Relaxed structures: YSiTe3

In YSiTe3, one Te atom in 18 was replaced by P, Cl or Sb. All runs used one cell of 30 atoms, in which the atoms and the lattice relaxed.

YSiTe3 (P-31m), relaxed in r2SCAN+D3(BJ):
{"group": "P-31m", "cell": {"a": 7.255, "c": 7.298}, "sites": [["Si", "2e", 0, 0, 0.1578], ["Te", "6k", 0, 0.3303, 0.7359], ["Y", "2c", "1/3", "2/3", 0]]}

YSiTe3 (P-31m), relaxed in rVV10:
{"group": "P-31m", "cell": {"a": 7.331, "c": 7.24}, "sites": [["Si", "2e", 0, 0, 0.161], ["Te", "6k", 0, 0.3325, 0.73], ["Y", "2c", "1/3", "2/3", 0]]}

P substituting for Te in YSiTe3 (P-31m), 1 in 18, relaxed in r2SCAN+D3(BJ):
30
Lattice="-3.6693 -6.259 -7.1841 3.6693 -6.259 7.1841 -7.1679 0 7.0969" pbc="T T T"
Si -3.458 -6.259 -6.057
Te -2.396 -8.319 -1.969
Te -2.396 -4.199 -1.969
Te -6.008 -6.259 -1.944
Si -3.612 -6.259 -1.176
Y -3.606 -10.412 -0.018
Y -0.002 -8.359 -0.006
Y -7.306 -8.268 0.04
Y -7.306 -4.25 0.04
Y -0.002 -4.159 -0.006
Y -3.606 -2.106 -0.018
Si -3.615 -6.259 1.127
P -8.497 -6.259 1.542
Te -1.157 -10.488 1.878
Te -4.817 -8.329 1.907
Te -1.228 -6.259 1.926
Te -4.817 -4.189 1.907
Te -1.157 -2.03 1.878
Te -5.95 -10.433 5.154
Te -5.942 -6.259 5.177
Te -5.95 -2.085 5.154
Te -2.369 -8.357 5.266
Te 1.278 -6.259 5.256
Te -2.369 -4.161 5.266
Si -3.557 -6.259 5.996
Si -3.581 -6.259 8.296
Te -4.8 -8.325 9.077
Te -1.178 -6.259 9.07
Te -4.8 -4.193 9.077
Si -3.484 -6.259 13.122

P substituting for Te in YSiTe3 (P-31m), 1 in 18, relaxed in rVV10:
30
Lattice="-3.6826 -6.3184 -7.1383 3.6826 -6.3184 7.1383 -7.2728 0 7.092" pbc="T T T"
Si -3.446 -6.318 -5.998
Te -2.419 -8.414 -1.989
Te -6.094 -6.318 -1.951
Te -2.419 -4.223 -1.989
Si -3.656 -6.318 -1.178
Y -3.647 -10.514 -0.01
Y -0.004 -8.434 -0.006
Y -0.004 -4.202 -0.006
Y -3.647 -2.123 -0.01
Y -7.394 -8.329 0.08
Y -7.394 -4.307 0.08
Si -3.651 -6.318 1.155
P -8.571 -6.318 1.61
Te -1.17 -10.574 1.906
Te -1.17 -2.063 1.906
Te -4.87 -8.427 1.952
Te -1.221 -6.318 1.96
Te -4.87 -4.21 1.952
Te -6.039 -10.514 5.119
Te -6.056 -6.318 5.137
Te -6.039 -2.123 5.119
Te -2.424 -8.459 5.213
Te 1.238 -6.318 5.189
Te -2.424 -4.178 5.213
Si -3.625 -6.318 5.959
Si -3.638 -6.318 8.288
Te -4.878 -8.421 9.089
Te -1.192 -6.318 9.07
Te -4.878 -4.216 9.089
Si -3.584 -6.318 13.059

Cl substituting for Te in YSiTe3 (P-31m), 1 in 18, relaxed in r2SCAN+D3(BJ):
30
Lattice="-3.63 -6.2401 -7.2324 3.63 -6.2401 7.2324 -7.2851 0 7.2453" pbc="T T T"
Te -2.41 -8.308 -1.912
Te -6.014 -6.24 -1.881
Te -2.41 -4.172 -1.912
Si -3.61 -6.24 -1.112
Y -3.63 -10.382 0.051
Y -7.252 -8.271 0.1
Y -7.252 -4.209 0.1
Y -3.63 -2.098 0.051
Si -3.614 -6.24 1.199
Cl -8.361 -6.24 1.434
Te -1.189 -10.374 1.984
Te -4.822 -8.307 1.982
Te -1.2 -6.24 1.959
Te -4.822 -4.173 1.982
Te -1.189 -2.106 1.984
Te -5.995 -10.365 5.327
Te -6.02 -6.24 5.316
Te 1.261 -6.24 5.34
Te -5.995 -2.115 5.327
Te -2.435 -8.333 5.382
Te -2.435 -4.147 5.382
Si -3.628 -6.24 6.124
Y -7.264 -8.295 7.241
Y -7.264 -4.185 7.241
Si 2.728 -6.24 7.984
Si -3.636 -6.24 8.432
Te -4.863 -8.307 9.214
Te -1.231 -6.24 9.19
Te -4.863 -4.174 9.214
Si -3.515 -6.24 13.201

Cl substituting for Te in YSiTe3 (P-31m), 1 in 18, relaxed in rVV10:
30
Lattice="-3.6694 -6.3059 -7.2192 3.6694 -6.3059 7.2192 -7.3105 0 7.2051" pbc="T T T"
Si -4.259 -6.306 -6.272
Te -2.404 -8.405 -1.959
Te -2.404 -4.206 -1.959
Te -6.081 -6.306 -1.923
Si -3.632 -6.306 -1.142
Y -3.645 -10.498 0.009
Y -3.645 -2.114 0.009
Y -7.311 -8.36 0.076
Y -7.311 -4.252 0.076
Si -3.64 -6.306 1.198
Cl -8.467 -6.306 1.445
Te -1.205 -10.458 2.038
Te -4.861 -8.417 1.988
Te -1.193 -6.306 1.992
Te -4.861 -4.194 1.988
Te -1.205 -2.154 2.038
Te -6.065 -6.306 5.242
Te 1.219 -6.306 5.227
Te -6.041 -10.482 5.274
Te -2.431 -8.446 5.316
Te -2.431 -4.166 5.316
Te -6.041 -2.13 5.274
Si -3.636 -6.306 6.067
Y -7.285 -8.378 7.202
Y -7.285 -4.234 7.202
Si -3.631 -6.306 8.405
Te -4.878 -8.411 9.204
Te -1.186 -6.306 9.181
Te -4.878 -4.201 9.204
Si -3.612 -6.306 13.127

Sb substituting for Te in YSiTe3 (P-31m), 1 in 18, spin-polarized, relaxed in r2SCAN+D3(BJ):
30
Lattice="-3.6591 -6.3124 -7.2003 3.6591 -6.3124 7.2003 -7.2683 0 7.1747" pbc="T T T"
Si -3.689 -6.312 -5.952
Te -2.419 -8.377 -1.96
Te -2.419 -4.248 -1.96
Te -6.052 -6.312 -1.902
Si -3.635 -6.312 -1.174
Y 0.002 -8.431 0.014
Y 0.002 -4.194 0.014
Si -3.632 -6.312 1.127
Sb -8.506 -6.312 1.842
Te -1.269 -10.528 1.918
Te -4.822 -8.398 1.889
Te -1.236 -6.312 1.907
Te -4.822 -4.227 1.889
Te -1.269 -2.097 1.918
Te -2.426 -8.378 5.249
Te -2.426 -4.247 5.249
Te -6.061 -10.559 5.296
Te -6.047 -6.312 5.262
Te 1.287 -6.312 5.286
Te -6.061 -2.066 5.296
Si -3.641 -6.312 6.026
Y -3.598 -10.471 7.185
Y 0.014 -8.417 7.16
Y 0.014 -4.208 7.16
Y -3.598 -2.154 7.185
Si -3.641 -6.312 8.329
Te -4.827 -8.395 9.105
Te -1.232 -6.312 9.071
Te -4.827 -4.23 9.105
Si -3.602 -6.312 13.31

Sb substituting for Te in YSiTe3 (P-31m), 1 in 18, spin-polarized, relaxed in rVV10 (doubtful):
30
Lattice="-3.688 -6.3279 -7.1916 3.688 -6.3279 7.1916 -7.332 0 7.1692" pbc="T T T"
Si -3.609 -6.328 -5.96
Te -2.434 -8.43 -1.985
Te -6.108 -6.328 -1.982
Te -2.434 -4.226 -1.985
Si -3.669 -6.328 -1.192
Y -0.004 -8.455 0.004
Y -0.004 -4.201 0.004
Si -3.672 -6.328 1.14
Te -1.26 -10.55 1.931
Te -4.904 -8.432 1.931
Te -1.238 -6.328 1.943
Te -4.904 -4.224 1.931
Te -1.26 -2.105 1.931
Sb -8.505 -6.328 2.046
Te -6.112 -10.555 5.22
Te -2.435 -8.431 5.215
Te -6.112 -6.328 5.221
Te 1.254 -6.328 5.238
Te -2.435 -4.225 5.215
Te -6.112 -2.101 5.22
Si -3.671 -6.328 6.015
Y -3.665 -10.547 7.161
Y 0.013 -8.439 7.17
Y 0.013 -4.217 7.17
Y -3.665 -2.109 7.161
Si -3.675 -6.328 8.346
Te -4.894 -8.455 9.133
Te -1.23 -6.328 9.12
Te -4.894 -4.201 9.133
Si -3.644 -6.328 13.259
